Relaxed structures: Pm-3m ZrIr3(100) on P63/mmc CuAlO2(10-10)

4 cells of ZrIr3(100) on 2 of CuAlO2(10-10), with [011] along [1-210]; the film is strained by +1.6% and +1.3% in the plane and −1.1% along its normal. The learned potential PET-MAD placed the film on the substrate, for up to three pairs of terminations. DFT then relaxed up to 6 Å on each side of the interface, with the rest of the substrate held and the rest of the film rigid, and the same atoms of each slab alone.

The interface (32 Al, 32 Cu, 36 Ir, 64 O and 12 Zr atoms), relaxed in r2SCAN+rVV10:
176
Lattice="5.667 0 0 0 11.297 0 0 0 44.8" pbc="T T F"
Cu 0 2.819 7.243
Cu 2.834 2.819 7.243
O 0 0.961 7.272
O 2.833 0.961 7.272
O 2.831 4.678 7.274
O 5.665 4.678 7.274
Al 1.416 0.203 8.091
Al 4.25 0.203 8.091
Al 1.415 5.437 8.09
Al 4.249 5.437 8.09
O 2.831 6.596 8.8
O 5.665 6.596 8.8
O 2.833 10.343 8.803
O 5.666 10.343 8.803
Cu 2.831 8.469 8.9
Cu 5.665 8.469 8.9
O 1.417 0.965 9.778
O 4.251 0.965 9.778
Cu 1.416 2.822 9.776
Cu 4.249 2.822 9.776
O 1.416 4.679 9.779
O 4.249 4.679 9.779
Al 2.833 5.67 10.537
Al 5.666 5.67 10.537
Al 0 11.273 10.537
Al 2.833 11.273 10.537
O 1.416 6.624 11.35
O 4.25 6.624 11.35
Cu 1.418 8.472 11.341
Cu 4.251 8.472 11.341
O 1.417 10.319 11.351
O 4.251 10.319 11.351
O 0 0.956 12.182
O 2.834 0.956 12.182
Cu 0.001 2.824 12.179
Cu 2.834 2.824 12.179
O 2.833 4.691 12.182
O 5.666 4.691 12.182
Al 1.417 0 12.999
Al 4.25 0 12.999
Al 1.417 5.649 12.999
Al 4.25 5.649 12.999
O 0 6.611 13.817
O 2.834 6.611 13.817
Cu 0 8.473 13.817
Cu 2.834 8.473 13.817
O 0 10.334 13.817
O 2.834 10.334 13.817
O 1.417 0.963 14.635
O 4.25 0.963 14.635
Cu 1.417 2.824 14.635
Cu 4.25 2.824 14.635
O 1.417 4.686 14.635
O 4.25 4.686 14.635
Al 0 0 15.453
Al 2.834 0 15.453
Al 0 5.649 15.453
Al 2.834 5.649 15.453
O 1.417 6.611 16.271
O 4.25 6.611 16.271
Cu 1.417 8.473 16.271
Cu 4.25 8.473 16.271
O 1.417 10.334 16.271
O 4.25 10.334 16.271
O 0 0.963 17.089
O 2.834 0.963 17.089
Cu 0 2.824 17.089
Cu 2.834 2.824 17.089
O 0 4.686 17.089
O 2.834 4.686 17.089
Al 1.417 0 17.907
Al 4.25 0 17.907
Al 1.417 5.649 17.907
Al 4.25 5.649 17.907
O 0 6.611 18.725
O 2.834 6.611 18.725
Cu 0 8.473 18.725
Cu 2.834 8.473 18.725
O 0 10.334 18.725
O 2.834 10.334 18.725
O 1.417 0.963 19.543
O 4.25 0.963 19.543
Cu 1.417 2.824 19.543
Cu 4.25 2.824 19.543
O 1.417 4.686 19.543
O 4.25 4.686 19.543
Al 0 0 20.361
Al 2.834 0 20.361
Al 0 5.649 20.361
Al 2.834 5.649 20.361
O 1.417 6.622 21.208
O 4.25 6.624 21.208
Cu 1.417 8.472 21.213
Cu 4.25 8.474 21.213
O 1.417 10.322 21.208
O 4.25 10.324 21.208
Cu 0 2.825 21.908
Cu 2.834 2.825 21.908
O 2.835 0.965 21.964
O 5.665 0.965 21.964
O 0.001 4.685 21.964
O 2.832 4.685 21.964
Al 1.417 0.059 22.813
Al 4.25 0.068 22.819
Al 1.417 5.582 22.818
Al 4.25 5.591 22.813
O 0.008 6.554 23.737
O 2.826 6.554 23.738
Cu 0 8.474 23.733
Cu 2.834 8.474 23.733
O 2.841 10.394 23.738
O 5.66 10.394 23.738
O 1.417 1.172 24.303
O 4.25 1.2 24.334
O 1.417 4.452 24.334
O 4.25 4.48 24.304
Al 0.009 0.333 25.187
Al 2.825 0.333 25.188
Al 2.842 5.319 25.188
Al 5.659 5.319 25.187
Cu 1.418 2.789 25.648
Cu 4.252 2.863 25.648
Cu 2.833 8.475 26.19
Cu 5.666 8.475 26.19
O 1.417 5.737 26.328
O 4.25 5.886 26.261
O 1.417 11.062 26.261
O 4.25 11.212 26.328
Ir 1.416 1.475 27.86
Ir 4.25 4.177 27.861
Ir 1.416 7.17 27.942
Ir 4.25 9.779 27.942
Zr 4.25 1.387 27.961
Zr 1.416 4.265 27.96
Zr 4.25 7.016 28.045
Zr 1.416 9.933 28.045
Ir 2.833 2.826 29.822
Ir 5.666 2.826 29.822
Ir 2.841 0.015 29.852
Ir 5.659 0.015 29.852
Ir 0.007 5.637 29.852
Ir 2.825 5.637 29.852
Ir 2.833 8.475 29.889
Ir 5.666 8.475 29.889
Ir 1.416 1.42 31.816
Zr 4.25 1.427 31.825
Zr 1.416 4.226 31.825
Ir 4.25 4.232 31.816
Ir 1.416 7.055 31.83
Zr 4.25 7.058 31.833
Zr 1.416 9.892 31.833
Ir 4.25 9.894 31.83
Ir 2.833 0.002 33.747
Ir 5.666 0.002 33.747
Ir -0.001 2.826 33.747
Ir 2.833 2.826 33.747
Ir 2.833 5.65 33.747
Ir 5.666 5.65 33.747
Ir -0.001 8.475 33.747
Ir 2.833 8.475 33.747
Ir 1.417 1.414 35.736
Zr 4.252 1.416 35.693
Zr 1.418 4.241 35.693
Ir 4.25 4.238 35.736
Ir 1.417 7.062 35.736
Zr 4.252 7.065 35.693
Zr 1.418 9.889 35.693
Ir 4.25 9.887 35.736
Ir 2.836 0.002 37.533
Ir 0.003 2.826 37.533
Ir 2.835 2.823 37.535
Ir 0.002 5.647 37.535
Ir 2.836 5.651 37.533
Ir 0.003 8.475 37.533
Ir 2.835 8.472 37.535
Ir 0.002 11.296 37.535

The strained slab of Pm-3m ZrIr3(100) alone (36 Ir and 12 Zr atoms), relaxed in r2SCAN+rVV10:
48
Lattice="5.667 0 0 0 11.297 0 0 0 23.04" pbc="T T F"
Ir 1.416 1.414 6.803
Zr 4.249 1.415 6.755
Zr 1.415 4.24 6.755
Ir 4.249 4.239 6.803
Ir 1.416 7.063 6.803
Zr 4.249 7.064 6.755
Zr 1.415 9.888 6.755
Ir 4.249 9.887 6.803
Ir 2.832 0.003 8.634
Ir 5.666 0.003 8.634
Ir 2.832 2.827 8.634
Ir 5.666 2.827 8.634
Ir 2.832 5.651 8.634
Ir 5.666 5.651 8.634
Ir 2.832 8.475 8.634
Ir 5.666 8.475 8.634
Ir 1.416 1.415 10.611
Zr 4.249 1.415 10.613
Zr 1.415 4.239 10.613
Ir 4.249 4.239 10.611
Ir 1.416 7.063 10.611
Zr 4.249 7.064 10.613
Zr 1.415 9.888 10.613
Ir 4.249 9.887 10.611
Ir 2.832 0.003 12.537
Ir 5.665 0.003 12.537
Ir 2.832 2.827 12.537
Ir 5.666 2.827 12.537
Ir 2.832 5.651 12.537
Ir 5.665 5.651 12.537
Ir 2.832 8.475 12.537
Ir 5.666 8.475 12.537
Ir 1.416 1.415 14.525
Zr 4.251 1.417 14.482
Zr 1.418 4.242 14.482
Ir 4.249 4.239 14.525
Ir 1.416 7.063 14.525
Zr 4.251 7.066 14.482
Zr 1.418 9.89 14.482
Ir 4.249 9.888 14.525
Ir 0.001 0 16.325
Ir 2.836 0.003 16.323
Ir 0.002 2.827 16.323
Ir 2.834 2.824 16.325
Ir 0.001 5.648 16.325
Ir 2.836 5.652 16.323
Ir 0.002 8.476 16.323
Ir 2.834 8.472 16.325

The interface (32 Al, 32 Cu, 36 Ir, 64 O and 12 Zr atoms), relaxed in r2SCAN+rVV10:
176
Lattice="5.667 0 0 0 11.297 0 0 0 44.8" pbc="T T F"
O 0 0.961 7.195
O 2.833 0.961 7.195
Cu 0 2.819 7.166
Cu 2.834 2.819 7.166
O 2.831 4.678 7.197
O 5.665 4.678 7.197
Al 1.416 0.203 8.014
Al 4.25 0.203 8.014
Al 1.415 5.437 8.013
Al 4.249 5.437 8.013
O 2.831 6.596 8.723
O 5.665 6.596 8.723
O 2.833 10.343 8.725
O 5.666 10.343 8.725
Cu 2.831 8.469 8.823
Cu 5.665 8.469 8.823
O 1.417 0.965 9.701
O 4.251 0.965 9.701
Cu 1.416 2.822 9.699
Cu 4.249 2.822 9.699
O 1.416 4.679 9.702
O 4.249 4.679 9.702
Al 2.833 5.67 10.459
Al 5.666 5.67 10.459
Al 0 11.273 10.46
Al 2.833 11.273 10.46
O 1.416 6.624 11.273
O 4.25 6.624 11.273
Cu 1.418 8.472 11.264
Cu 4.251 8.472 11.264
O 1.417 10.319 11.274
O 4.251 10.319 11.274
O 0 0.956 12.105
O 2.834 0.956 12.105
Cu 0.001 2.824 12.102
Cu 2.834 2.824 12.102
O 2.833 4.691 12.105
O 5.666 4.691 12.105
Al 1.417 0 12.922
Al 4.25 0 12.922
Al 1.417 5.649 12.922
Al 4.25 5.649 12.922
O 0 6.611 13.74
O 2.834 6.611 13.74
Cu 0 8.473 13.74
Cu 2.834 8.473 13.74
O 0 10.334 13.74
O 2.834 10.334 13.74
O 1.417 0.963 14.558
O 4.25 0.963 14.558
Cu 1.417 2.824 14.558
Cu 4.25 2.824 14.558
O 1.417 4.686 14.558
O 4.25 4.686 14.558
Al 0 0 15.376
Al 2.834 0 15.376
Al 0 5.649 15.376
Al 2.834 5.649 15.376
O 1.417 6.611 16.194
O 4.25 6.611 16.194
Cu 1.417 8.473 16.194
Cu 4.25 8.473 16.194
O 1.417 10.334 16.194
O 4.25 10.334 16.194
O 0 0.963 17.012
O 2.834 0.963 17.012
Cu 0 2.824 17.012
Cu 2.834 2.824 17.012
O 0 4.686 17.012
O 2.834 4.686 17.012
Al 1.417 0 17.83
Al 4.25 0 17.83
Al 1.417 5.649 17.83
Al 4.25 5.649 17.83
O 0 6.611 18.648
O 2.834 6.611 18.648
Cu 0 8.473 18.648
Cu 2.834 8.473 18.648
O 0 10.334 18.648
O 2.834 10.334 18.648
O 1.417 0.963 19.466
O 4.25 0.963 19.466
Cu 1.417 2.824 19.466
Cu 4.25 2.824 19.466
O 1.417 4.686 19.466
O 4.25 4.686 19.466
Al 0 0 20.284
Al 2.834 0 20.284
Al 0 5.649 20.284
Al 2.834 5.649 20.284
O 1.417 6.612 21.101
O 4.25 6.612 21.101
Cu 1.419 8.473 21.102
Cu 4.248 8.473 21.102
O 1.417 10.334 21.101
O 4.25 10.334 21.101
O 0 0.974 21.927
O 2.833 0.975 21.927
Cu 0 2.825 21.927
Cu 2.833 2.825 21.925
O 0 4.676 21.928
O 2.833 4.675 21.927
Al 1.419 0.015 22.739
Al 4.247 0.015 22.739
Al 1.419 5.635 22.74
Al 4.247 5.635 22.739
O 2.833 6.592 23.538
O 5.666 6.596 23.527
Cu 0 8.473 23.503
Cu 2.834 8.473 23.52
O 2.833 10.355 23.538
O 5.666 10.351 23.527
O 1.414 0.98 24.434
O 4.253 0.98 24.433
O 1.414 4.67 24.434
O 4.253 4.67 24.434
Cu 1.409 2.825 24.549
Cu 4.257 2.825 24.551
Al 2.833 0.003 25.224
Al 2.833 5.648 25.224
Al 0 5.67 25.188
Al 5.666 11.277 25.187
Cu 1.403 8.474 25.731
Cu 4.27 8.474 25.733
O 1.414 6.625 25.877
O 4.251 6.626 25.875
O 1.414 10.323 25.876
O 4.251 10.322 25.875
Ir 1.415 1.483 27.862
Ir 4.203 1.482 27.862
Ir 1.415 4.171 27.863
Ir 4.204 4.172 27.862
Ir 1.367 6.993 27.969
Ir 4.259 6.989 27.968
Ir 1.368 9.958 27.969
Ir 4.259 9.962 27.968
Ir 5.646 8.476 29.744
Ir 2.812 0.013 29.776
Zr 5.646 0.054 29.802
Zr 2.811 2.827 29.82
Ir 5.645 2.827 29.787
Ir 2.813 5.642 29.776
Zr 5.646 5.601 29.803
Zr 2.813 8.476 29.784
Ir 1.4 1.419 31.752
Ir 4.224 1.419 31.751
Ir 1.4 4.236 31.752
Ir 4.224 4.236 31.751
Ir 1.394 7.055 31.751
Ir 4.229 7.056 31.752
Ir 1.394 9.896 31.751
Ir 4.23 9.896 31.752
Ir 2.813 0.002 33.703
Zr 5.643 0.004 33.658
Zr 2.809 2.829 33.658
Ir 5.647 2.827 33.703
Ir 2.813 5.651 33.703
Zr 5.643 5.653 33.658
Zr 2.809 8.477 33.658
Ir 5.647 8.475 33.703
Ir 1.397 1.413 35.664
Ir 4.232 1.413 35.664
Ir 1.398 4.237 35.664
Ir 4.231 4.237 35.664
Ir 1.397 7.061 35.664
Ir 4.232 7.062 35.664
Ir 1.398 9.886 35.664
Ir 4.231 9.885 35.664
Ir 5.649 2.823 37.524
Ir 2.815 5.647 37.524
Ir 5.649 8.471 37.524
Ir 2.815 11.296 37.524
Zr 5.647 0.004 37.568
Zr 2.814 2.829 37.568
Zr 5.647 5.653 37.568
Zr 2.814 8.477 37.568

The strained slab of Pm-3m ZrIr3(100) alone (36 Ir and 12 Zr atoms), relaxed in r2SCAN+rVV10:
48
Lattice="5.667 0 0 0 11.297 0 0 0 23.04" pbc="T T F"
Ir 1.392 1.42 6.697
Ir 4.225 1.42 6.697
Ir 1.392 4.244 6.697
Ir 4.225 4.244 6.697
Ir 1.392 7.068 6.697
Ir 4.225 7.068 6.697
Ir 1.392 9.893 6.697
Ir 4.225 9.893 6.697
Ir 2.808 0.008 8.545
Zr 5.642 0.008 8.546
Zr 2.808 2.832 8.546
Ir 5.642 2.832 8.545
Ir 2.808 5.656 8.545
Zr 5.642 5.656 8.546
Zr 2.808 8.481 8.546
Ir 5.642 8.48 8.545
Ir 1.392 1.42 10.508
Ir 4.225 1.42 10.508
Ir 1.391 4.245 10.508
Ir 4.225 4.244 10.508
Ir 1.392 7.068 10.508
Ir 4.225 7.069 10.508
Ir 1.391 9.893 10.508
Ir 4.225 9.892 10.508
Zr 5.639 0.009 12.416
Zr 2.806 2.834 12.416
Zr 5.639 5.658 12.416
Zr 2.806 8.482 12.416
Ir 2.809 0.007 12.46
Ir 5.643 2.832 12.46
Ir 2.809 5.656 12.46
Ir 5.643 8.48 12.46
Ir 1.394 1.417 14.422
Ir 4.228 1.418 14.422
Ir 1.394 4.242 14.422
Ir 4.227 4.242 14.422
Ir 1.394 7.066 14.422
Ir 4.228 7.066 14.422
Ir 1.394 9.891 14.422
Ir 4.227 9.89 14.422
Ir 2.811 0.004 16.282
Zr 5.644 0.009 16.325
Zr 2.81 2.833 16.325
Ir 5.645 2.828 16.282
Ir 2.811 5.652 16.282
Zr 5.644 5.658 16.325
Zr 2.81 8.482 16.325
Ir 5.645 8.476 16.282
